Relaxed structures from a DFT study of benzaldehyde adsorbed on Si0.5Ge0.5(100)-(2×1), with one H on each dimer atom

They can include metastable forms and reference structures, such as a clean host or a free molecule. Learned potentials proposed many of the starting structures, and made any amorphous part.

A slab (C7Ge28H30OSi28), relaxed in r2SCAN+rVV10 with the first 32 atoms held:
94
Lattice="11.0667 0 0 0 11.0667 0 0 0 32" pbc="T T F"
H 3.598 0.842 5.015
H 9.121 0.841 5.006
H 4.704 1.916 5.021
H 10.257 1.954 5.036
H 0.807 3.582 5.037
H 6.372 3.599 5.017
H 1.93 4.685 5.029
H 7.483 4.721 5.046
H 9.133 6.326 5.044
H 3.584 6.371 5
H 4.724 7.489 5.036
H 10.237 7.505 5.044
H 0.831 9.102 5.049
H 6.342 9.119 5.042
H 1.928 10.234 5.017
H 7.467 10.225 5.018
Ge 2.767 0 5.959
Ge 8.3 0 5.959
Si 0 2.767 5.959
Ge 5.533 2.767 5.959
Ge 2.767 5.533 5.959
Si 8.3 5.533 5.959
Si 0 8.3 5.959
Si 5.533 8.3 5.959
Si 1.383 1.383 7.343
Ge 6.917 1.383 7.343
Si 4.15 4.15 7.343
Ge 9.683 4.15 7.343
Si 1.383 6.917 7.343
Si 6.917 6.917 7.343
Ge 4.15 9.683 7.343
Ge 9.683 9.683 7.343
Si 2.726 2.808 8.673
Si 0.052 5.514 8.701
Ge 5.534 5.534 8.723
Ge 2.754 8.278 8.744
Si 8.257 8.302 8.688
Si 5.549 11.045 8.714
Ge 11.065 0.044 8.76
Ge 8.332 2.741 8.787
Ge 4.117 1.384 9.983
Ge 9.665 6.899 9.984
Si 1.375 4.135 10.132
Si 6.936 4.165 10.063
Si 1.399 9.704 10.059
Si 9.715 1.397 10.227
Ge 4.168 6.924 10.225
Ge 6.894 9.654 10.168
Ge 5.535 2.773 11.363
Si 8.28 5.55 11.36
Ge 11.052 8.324 11.36
Si 2.776 11.056 11.36
Si 0.044 2.771 11.565
Ge 2.737 5.499 11.621
Ge 8.331 11.048 11.618
Si 5.534 8.302 11.661
Si 1.458 1.3 12.807
Ge 9.647 4.237 12.836
Ge 6.828 1.421 12.919
Si 6.991 6.834 12.862
Ge 1.29 6.996 12.933
Si 9.768 9.607 12.899
Si 4.077 9.775 12.857
Ge 4.236 4.079 12.953
Si 0.481 10.618 14.045
Si 4.994 0.459 14.114
Ge 3.258 2.18 14.14
Ge 7.805 3.293 14.129
Si 6.106 5.04 14.109
Si 10.528 6.05 14.129
Ge 8.802 7.781 14.123
Ge 2.231 8.916 14.12
O 5.275 8.058 15.21
H 0.135 11.03 15.44
H 5.344 0.072 15.514
H 5.822 5.363 15.533
H 10.866 5.647 15.529
H 2.828 2.52 15.579
H 8.212 2.952 15.575
H 8.398 8.151 15.56
H 2.546 8.628 15.593
H 3.45 6.258 15.655
C 5.304 8.062 16.425
C 3.548 6.317 16.733
H 5.996 8.741 16.966
H 2.063 4.831 17.142
C 4.473 7.214 17.282
C 2.779 5.525 17.565
C 4.615 7.305 18.668
C 2.928 5.62 18.948
H 5.334 8.004 19.082
C 3.844 6.508 19.501
H 2.324 4.996 19.597
H 3.954 6.576 20.576

A slab (C7Ge28H30OSi28), relaxed in r2SCAN+rVV10 with the first 32 atoms held:
94
Lattice="11.0667 0 0 0 11.0667 0 0 0 32" pbc="T T F"
H 3.598 0.842 5.015
H 9.121 0.841 5.006
H 4.704 1.916 5.021
H 10.257 1.954 5.036
H 0.807 3.582 5.037
H 6.372 3.599 5.017
H 1.93 4.685 5.029
H 7.483 4.721 5.046
H 9.133 6.326 5.044
H 3.584 6.371 5
H 4.724 7.489 5.036
H 10.237 7.505 5.044
H 0.831 9.102 5.049
H 6.342 9.119 5.042
H 1.928 10.234 5.017
H 7.467 10.225 5.018
Ge 2.767 0 5.959
Ge 8.3 0 5.959
Si 0 2.767 5.959
Ge 5.533 2.767 5.959
Ge 2.767 5.533 5.959
Si 8.3 5.533 5.959
Si 0 8.3 5.959
Si 5.533 8.3 5.959
Si 1.383 1.383 7.343
Ge 6.917 1.383 7.343
Si 4.15 4.15 7.343
Ge 9.683 4.15 7.343
Si 1.383 6.917 7.343
Si 6.917 6.917 7.343
Ge 4.15 9.683 7.343
Ge 9.683 9.683 7.343
Si 2.724 2.807 8.677
Si 0.05 5.512 8.705
Ge 5.532 5.533 8.72
Ge 2.753 8.277 8.741
Si 8.258 8.302 8.688
Si 5.549 11.047 8.714
Ge 11.065 0.047 8.759
Ge 8.334 2.742 8.785
Ge 4.119 1.385 9.987
Ge 9.666 6.902 9.989
Si 1.369 4.13 10.14
Si 6.935 4.163 10.057
Si 1.395 9.703 10.053
Si 9.722 1.406 10.227
Ge 4.152 6.909 10.22
Ge 6.905 9.665 10.168
Ge 5.534 2.782 11.363
Si 8.278 5.543 11.358
Ge 11.058 8.324 11.363
Si 2.768 11.055 11.356
Ge 8.347 -0.001 11.621
Si 0.041 2.77 11.59
Ge 2.723 5.488 11.633
Si 5.528 8.297 11.627
Si 1.467 1.288 12.831
Si 6.975 6.838 12.835
Si 4.08 9.762 12.828
Ge 6.839 1.438 12.916
Ge 9.633 4.248 12.862
Ge 1.28 6.986 12.941
Si 9.781 9.62 12.897
Ge 4.224 4.071 12.959
Si 5.019 0.433 14.085
Ge 3.294 2.15 14.141
Si 6.06 5.077 14.114
Si 10.493 6.089 14.132
Ge 8.772 7.809 14.094
Ge 2.265 8.873 14.125
Si 0.51 10.59 14.069
Ge 7.773 3.325 14.156
O 2.415 5.203 15.277
H 5.372 0.02 15.477
H 5.726 5.488 15.512
H 8.35 8.181 15.526
H 0.161 11.001 15.465
H 2.92 2.417 15.604
H 8.176 2.98 15.603
H 0.576 3.39 15.649
H 10.753 5.746 15.557
H 2.664 8.543 15.574
C 2.405 5.192 16.492
C 0.638 3.443 16.73
H 10.209 1.954 17.083
H 3.082 5.86 17.065
C 1.543 4.338 17.314
C 10.909 2.646 17.533
C 1.638 4.423 18.704
C 11.011 2.736 18.921
H 2.344 5.119 19.145
H 10.387 2.108 19.546
C 0.84 3.623 19.508
H 0.914 3.687 20.586

A slab (C7Ge28H30OSi28), relaxed in r2SCAN+rVV10 with the first 32 atoms held:
94
Lattice="11.0667 0 0 0 11.0667 0 0 0 32" pbc="T T F"
H 3.598 0.842 5.015
H 9.121 0.841 5.006
H 4.704 1.916 5.021
H 10.257 1.954 5.036
H 0.807 3.582 5.037
H 6.372 3.599 5.017
H 1.93 4.685 5.029
H 7.483 4.721 5.046
H 9.133 6.326 5.044
H 3.584 6.371 5
H 4.724 7.489 5.036
H 10.237 7.505 5.044
H 0.831 9.102 5.049
H 6.342 9.119 5.042
H 1.928 10.234 5.017
H 7.467 10.225 5.018
Ge 2.767 0 5.959
Ge 8.3 0 5.959
Si 0 2.767 5.959
Ge 5.533 2.767 5.959
Ge 2.767 5.533 5.959
Si 8.3 5.533 5.959
Si 0 8.3 5.959
Si 5.533 8.3 5.959
Si 1.383 1.383 7.343
Ge 6.917 1.383 7.343
Si 4.15 4.15 7.343
Ge 9.683 4.15 7.343
Si 1.383 6.917 7.343
Si 6.917 6.917 7.343
Ge 4.15 9.683 7.343
Ge 9.683 9.683 7.343
Si 2.724 2.805 8.674
Si 0.049 5.511 8.702
Ge 5.534 5.533 8.72
Ge 2.753 8.279 8.742
Si 8.259 8.305 8.686
Si 5.551 11.048 8.713
Ge 11.065 0.046 8.762
Ge 8.333 2.74 8.789
Ge 4.118 1.383 9.984
Ge 9.664 6.901 9.982
Si 1.357 4.116 10.134
Si 6.935 4.165 10.061
Si 1.398 9.704 10.059
Si 9.72 1.402 10.234
Ge 4.163 6.919 10.219
Ge 6.914 9.674 10.167
Ge 5.536 2.774 11.363
Si 8.283 5.547 11.356
Ge 11.053 8.322 11.36
Si 2.768 11.064 11.361
Si 0.033 2.76 11.6
Ge 2.721 5.482 11.598
Si 5.544 8.313 11.627
Ge 8.349 11.065 11.644
Si 1.458 1.282 12.843
Si 6.988 6.851 12.831
Si 4.095 9.775 12.824
Ge 6.833 1.447 12.94
Ge 4.213 4.074 12.934
Ge 9.625 4.239 12.861
Ge 1.286 6.97 12.913
Si 9.791 9.608 12.919
Si 4.999 0.456 14.107
Ge 3.263 2.176 14.148
Si 6.037 5.101 14.087
Si 10.523 6.049 14.134
Ge 8.799 7.783 14.117
Ge 2.292 8.845 14.095
Si 0.547 10.555 14.071
Ge 7.747 3.362 14.154
O 10.813 2.498 15.197
H 5.35 0.036 15.499
H 5.692 5.513 15.481
H 10.863 5.667 15.538
H 8.371 8.154 15.549
H 2.69 8.504 15.542
H 0.259 10.875 15.495
H 2.861 2.519 15.593
H 8.081 3.074 15.624
H 9.002 0.714 15.758
C 10.88 2.541 16.409
C 9.13 0.811 16.83
H 0.524 3.232 16.908
C 10.071 1.725 17.319
H 7.653 10.413 17.336
C 8.382 0.053 17.712
C 10.252 1.868 18.696
C 8.568 0.201 19.087
H 10.985 2.579 19.063
C 9.501 1.107 19.58
H 7.981 10.672 19.775
H 9.641 1.216 20.648

A slab (C7Ge28H30OSi28), relaxed in r2SCAN+rVV10 with the first 32 atoms held:
94
Lattice="11.0667 0 0 0 11.0667 0 0 0 32" pbc="T T F"
H 3.598 0.842 5.015
H 9.121 0.841 5.006
H 4.704 1.916 5.021
H 10.257 1.954 5.036
H 0.807 3.582 5.037
H 6.372 3.599 5.017
H 1.93 4.685 5.029
H 7.483 4.721 5.046
H 9.133 6.326 5.044
H 3.584 6.371 5
H 4.724 7.489 5.036
H 10.237 7.505 5.044
H 0.831 9.102 5.049
H 6.342 9.119 5.042
H 1.928 10.234 5.017
H 7.467 10.225 5.018
Ge 2.767 0 5.959
Ge 8.3 0 5.959
Si 0 2.767 5.959
Ge 5.533 2.767 5.959
Ge 2.767 5.533 5.959
Si 8.3 5.533 5.959
Si 0 8.3 5.959
Si 5.533 8.3 5.959
Si 1.383 1.383 7.343
Ge 6.917 1.383 7.343
Si 4.15 4.15 7.343
Ge 9.683 4.15 7.343
Si 1.383 6.917 7.343
Si 6.917 6.917 7.343
Ge 4.15 9.683 7.343
Ge 9.683 9.683 7.343
Si 2.726 2.808 8.673
Si 0.051 5.514 8.701
Ge 5.534 5.534 8.723
Ge 2.754 8.278 8.744
Si 8.257 8.302 8.688
Si 5.548 11.046 8.714
Ge 11.065 0.045 8.76
Ge 8.331 2.741 8.787
Ge 4.117 1.384 9.983
Ge 9.665 6.899 9.984
Si 1.375 4.136 10.132
Si 6.936 4.166 10.063
Si 1.398 9.704 10.059
Si 9.714 1.398 10.227
Ge 4.168 6.925 10.225
Ge 6.894 9.655 10.168
Ge 5.535 2.774 11.363
Si 8.28 5.55 11.361
Ge 11.052 8.325 11.361
Si 2.775 11.057 11.36
Si 0.043 2.772 11.566
Ge 2.737 5.5 11.621
Ge 8.331 11.049 11.619
Si 5.533 8.302 11.662
Si 1.457 1.3 12.807
Ge 9.646 4.238 12.837
Ge 6.827 1.423 12.92
Si 6.99 6.835 12.863
Ge 1.29 6.997 12.934
Si 9.767 9.608 12.9
Si 4.077 9.776 12.856
Ge 4.236 4.08 12.953
Si 0.48 10.619 14.045
Si 4.993 0.461 14.114
Ge 3.257 2.182 14.139
Ge 7.804 3.294 14.131
Si 6.104 5.042 14.11
Si 10.528 6.051 14.129
Ge 8.802 7.782 14.123
Ge 2.231 8.917 14.12
O 5.273 8.059 15.217
H 0.136 11.031 15.44
H 5.343 0.074 15.514
H 5.816 5.365 15.534
H 10.866 5.649 15.529
H 2.826 2.523 15.578
H 8.211 2.953 15.576
H 8.398 8.152 15.561
H 2.546 8.63 15.593
H 3.455 6.257 15.657
C 5.289 8.075 16.432
C 3.535 6.328 16.736
H 5.974 8.76 16.974
H 2.046 4.844 17.139
C 4.449 7.234 17.288
C 2.754 5.545 17.565
C 4.568 7.343 18.675
C 2.879 5.658 18.949
H 5.28 8.048 19.092
C 3.784 6.556 19.506
H 2.265 5.042 19.595
H 3.875 6.637 20.582

A slab (C7Ge28H30OSi28), relaxed in r2SCAN+rVV10 with the first 32 atoms held:
94
Lattice="11.0667 0 0 0 11.0667 0 0 0 32" pbc="T T F"
H 3.598 0.842 5.015
H 9.121 0.841 5.006
H 4.704 1.916 5.021
H 10.257 1.954 5.036
H 0.807 3.582 5.037
H 6.372 3.599 5.017
H 1.93 4.685 5.029
H 7.483 4.721 5.046
H 9.133 6.326 5.044
H 3.584 6.371 5
H 4.724 7.489 5.036
H 10.237 7.505 5.044
H 0.831 9.102 5.049
H 6.342 9.119 5.042
H 1.928 10.234 5.017
H 7.467 10.225 5.018
Ge 2.767 0 5.959
Ge 8.3 0 5.959
Si 0 2.767 5.959
Ge 5.533 2.767 5.959
Ge 2.767 5.533 5.959
Si 8.3 5.533 5.959
Si 0 8.3 5.959
Si 5.533 8.3 5.959
Si 1.383 1.383 7.343
Ge 6.917 1.383 7.343
Si 4.15 4.15 7.343
Ge 9.683 4.15 7.343
Si 1.383 6.917 7.343
Si 6.917 6.917 7.343
Ge 4.15 9.683 7.343
Ge 9.683 9.683 7.343
Si 2.728 2.807 8.674
Si 0.053 5.512 8.703
Ge 5.531 5.534 8.721
Ge 2.755 8.275 8.742
Si 8.259 8.302 8.686
Si 5.548 11.051 8.716
Ge -0.001 0.042 8.76
Ge 8.332 2.739 8.787
Ge 4.123 1.395 9.993
Ge 9.669 6.901 9.984
Si 1.376 4.13 10.133
Si 6.93 4.161 10.058
Si 1.398 9.698 10.057
Si 9.716 1.395 10.226
Ge 4.159 6.915 10.226
Ge 6.904 9.663 10.163
Si 8.28 5.541 11.345
Ge 5.537 2.788 11.386
Ge 11.061 8.317 11.369
Si 2.772 11.057 11.352
Si 0.048 2.762 11.565
Ge 2.736 5.484 11.633
Si 5.534 8.306 11.636
Ge 8.341 11.048 11.626
Si 1.464 1.29 12.813
Ge 9.642 4.232 12.822
Si 6.996 6.847 12.832
Si 4.081 9.776 12.837
Ge 6.834 1.419 12.926
Ge 1.288 6.978 12.946
Si 9.781 9.604 12.906
Ge 4.235 4.089 12.994
Si 4.994 0.456 14.113
Ge 7.809 3.294 14.127
Si 6.122 5.08 14.123
Si 10.507 6.039 14.125
Ge 8.799 7.783 14.117
Ge 2.257 8.89 14.121
Si 0.503 10.602 14.061
Ge 3.253 2.174 14.153
H 5.348 0.038 15.502
H 10.801 5.611 15.521
H 8.372 8.151 15.545
H 0.161 11.013 15.456
H 2.807 2.493 15.587
H 8.246 2.963 15.567
H 2.653 8.596 15.578
O 5.917 5.612 15.677
H 3.761 6.611 16.145
H 5.905 3.701 16.508
C 5.634 4.736 16.759
C 3.363 5.832 16.783
H 1.407 6.699 16.9
C 4.191 4.787 17.178
C 2.041 5.876 17.209
H 6.277 5.041 17.593
C 3.68 3.785 18.002
C 1.533 4.873 18.026
H 4.319 2.961 18.304
H 0.5 4.905 18.349
C 2.359 3.827 18.424
H 1.969 3.037 19.055
